Relaxed surfaces of GaHf4C2Cd (P-6m2)

Miller indices refer to the conventional cell with roughly a = 3.3 Å, c = 14.5 Å. A slab's termination, or an adsorbate's site, needn't be the most stable one. Unless it was free, the lattice is the bulk crystal's, which may come from another functional.

A (0001) slab (2 C, 1 Cd, 1 Ga and 4 Hf atoms), relaxed in PBEsol with the first 3 atoms held:
8
Lattice="3.254 0 0 -1.627 2.8181 0 0 0 26.9169" pbc="T T F"
Ga 0 1.879 12.211
Hf 1.627 0.939 14.448
C 0 0 15.689
Hf 0 1.879 7.492
C 0 0 8.734
Hf 1.627 0.939 9.974
Hf 0 1.879 16.935
Cd 1.627 0.939 19.377
